Relaxed crystal structures

In2S (R-3m), relaxed in r2SCAN+rVV10:
{"group": "R-3m", "cell": {"a": 3.887, "c": 33.845}, "sites": [["In", "6c", 0, 0, 0.1353], ["In", "6c", 0, 0, 0.2991], ["S", "6c", 0, 0, 0.4222]]}

CaSi2 (R-3m), relaxed in r2SCAN+rVV10:
{"group": "R-3m", "cell": {"a": 3.861, "c": 30.238}, "sites": [["Ca", "6c", 0, 0, 0.0801], ["Si", "6c", 0, 0, 0.1825], ["Si", "6c", 0, 0, 0.3469]]}

K2As (R-3m), relaxed in r2SCAN+rVV10:
{"group": "R-3m", "cell": {"a": 5.578, "c": 21.969}, "sites": [["K", "6c", 0, 0, 0.1416], ["K", "6c", 0, 0, 0.2963], ["As", "6c", 0, 0, 0.4415]]}

Li2Si (R-3m), relaxed in r2SCAN+rVV10:
{"group": "R-3m", "cell": {"a": 4.334, "c": 18.45}, "sites": [["Li", "6c", 0, 0, 0.1448], ["Li", "6c", 0, 0, 0.2949], ["Si", "6c", 0, 0, 0.4386]]}

K2Si (R-3m), relaxed in r2SCAN+rVV10:
{"group": "R-3m", "cell": {"a": 5.85, "c": 22.651}, "sites": [["K", "6c", 0, 0, 0.1294], ["K", "6c", 0, 0, 0.2979], ["Si", "6c", 0, 0, 0.4499]]}
